Relaxed crystal structures

LiFePO4 (Pnma), relaxed in HSE06:
{"group": "Pnma", "cell": {"a": 10.34, "b": 6.005, "c": 4.688}, "sites": [["Li", "4a", 0, 0, 0], ["Fe", "4c", 0.218, 0.25, 0.4748], ["P", "4c", 0.4053, 0.25, 0.919], ["O", "4c", 0.0426, 0.25, 0.7074], ["O", "4c", 0.404, 0.25, 0.2433], ["O", "8d", 0.1657, 0.5463, 0.2872]]}

LiCoPO4 (Pnma), relaxed in HSE06:
{"group": "Pnma", "cell": {"a": 10.216, "b": 5.921, "c": 4.704}, "sites": [["Li", "4a", 0, 0, 0], ["Co", "4c", 0.2187, 0.25, 0.483], ["P", "4c", 0.4043, 0.25, 0.9172], ["O", "4c", 0.044, 0.25, 0.705], ["O", "4c", 0.4009, 0.25, 0.2398], ["O", "8d", 0.1664, 0.5443, 0.2801]]}

Li2CoP4O12 (Pnma), relaxed in HSE06:
{"group": "Pnma", "cell": {"a": 9.4, "b": 9.216, "c": 10.276}, "sites": [["Li", "8d", 0.0074, 0.0957, 0.3096], ["Co", "4c", 0.0097, 0.25, 0.7059], ["P", "4c", 0.2977, 0.25, 0.3926], ["P", "8d", 0.2855, 0.0393, 0.6111], ["P", "4c", 0.2293, 0.25, 0.9787], ["O", "4c", 0.1424, 0.25, 0.3671], ["O", "4c", 0.3986, 0.25, 0.2816], ["O", "8d", 0.3403, 0.1154, 0.4817], ["O", "8d", 0.3849, 0.0724, 0.7203], ["O", "8d", 0.1301, 0.0657, 0.6302], ["O", "8d", 0.3145, 0.8763, 0.5766], ["O", "4c", 0.132, 0.25, 0.8665], ["O", "4c", 0.8856, 0.25, 0.5422]]}

Li2NiP4O12 (Pnma), relaxed in HSE06:
{"group": "Pnma", "cell": {"a": 9.347, "b": 9.155, "c": 10.268}, "sites": [["Li", "8d", 0.0081, 0.0947, 0.3109], ["Ni", "4c", 0.0085, 0.25, 0.7076], ["P", "4c", 0.2989, 0.25, 0.3914], ["P", "8d", 0.2852, 0.0417, 0.6113], ["P", "4c", 0.2306, 0.25, 0.9793], ["O", "4c", 0.1429, 0.25, 0.3661], ["O", "4c", 0.4004, 0.25, 0.2804], ["O", "8d", 0.3416, 0.1146, 0.4806], ["O", "8d", 0.3857, 0.0757, 0.7202], ["O", "8d", 0.1293, 0.071, 0.6304], ["O", "8d", 0.3113, 0.8767, 0.5789], ["O", "4c", 0.1303, 0.25, 0.869], ["O", "4c", 0.8877, 0.25, 0.543]]}

Li2CoP4O12 (Pbcn), relaxed in HSE06:
{"group": "Pbcn", "cell": {"a": 9.094, "b": 10.832, "c": 9.413}, "sites": [["Li", "8d", 0.1568, 0.5103, 0.0063], ["Co", "4a", 0, 0, 0], ["P", "4c", 0, 0.2207, 0.25], ["P", "4c", 0, 0.6426, 0.25], ["P", "8d", 0.2134, 0.1412, 0.7453], ["O", "8d", 0.0428, 0.1526, 0.3799], ["O", "8d", 0.0221, 0.4272, 0.8839], ["O", "8d", 0.1337, 0.2684, 0.7179], ["O", "8d", 0.1233, 0.3205, 0.2119], ["O", "8d", 0.1917, 0.0997, 0.8948], ["O", "8d", 0.1756, 0.0516, 0.6303]]}

Li2CoP4O12 (P-1), relaxed in HSE06:
{"group": "P-1", "cell": {"a": 5.272, "b": 6.873, "c": 7.831, "alpha": 104.22, "beta": 79.8, "gamma": 74.72}, "sites": [["Li", "2i", 0.1745, 0.5056, 0.3503], ["Co", "1e", 0.5, 0.5, 0], ["P", "2i", 0.1385, 0.2078, 0.8683], ["P", "2i", 0.8133, 0.2457, 0.2399], ["O", "2i", 0.0609, 0.1806, 0.0651], ["O", "2i", 0.1826, 0.9779, 0.736], ["O", "2i", 0.9006, 0.3591, 0.8389], ["O", "2i", 0.5512, 0.3462, 0.2006], ["O", "2i", 0.3987, 0.2536, 0.8444], ["O", "2i", 0.8908, 0.3643, 0.3963]]}

Li2NiP4O12 (P-1), relaxed in HSE06:
{"group": "P-1", "cell": {"a": 5.206, "b": 6.855, "c": 7.814, "alpha": 104.02, "beta": 79.86, "gamma": 74.42}, "sites": [["Li", "2i", 0.1732, 0.5079, 0.3495], ["Ni", "1e", 0.5, 0.5, 0], ["P", "2i", 0.1445, 0.2074, 0.8701], ["P", "2i", 0.8153, 0.2443, 0.2395], ["O", "2i", 0.0691, 0.1765, 0.0661], ["O", "2i", 0.1861, 0.9787, 0.7359], ["O", "2i", 0.9018, 0.3628, 0.8441], ["O", "2i", 0.5526, 0.348, 0.1974], ["O", "2i", 0.4096, 0.2504, 0.8447], ["O", "2i", 0.8917, 0.3622, 0.3972]]}

Li2CoP4O12 (P2/c), relaxed in HSE06:
{"group": "P2/c", "cell": {"a": 7.78, "b": 8.537, "c": 9.484, "beta": 124.34}, "sites": [["Li", "2f", 0.5, 0.2088, 0.25], ["Li", "2f", 0.5, 0.5196, 0.25], ["Co", "2f", 0.5, 0.8566, 0.25], ["P", "4g", 0.228, 0.0454, 0.344], ["P", "4g", 0.2338, 0.6921, 0.3707], ["O", "4g", 0.1974, 0.8734, 0.3881], ["O", "2e", 0, 0.1141, 0.25], ["O", "2e", 0, 0.6286, 0.25], ["O", "4g", 0.3007, 0.0424, 0.2279], ["O", "4g", 0.3288, 0.6725, 0.2717], ["O", "4g", 0.3565, 0.141, 0.4994], ["O", "4g", 0.3413, 0.6288, 0.5472]]}
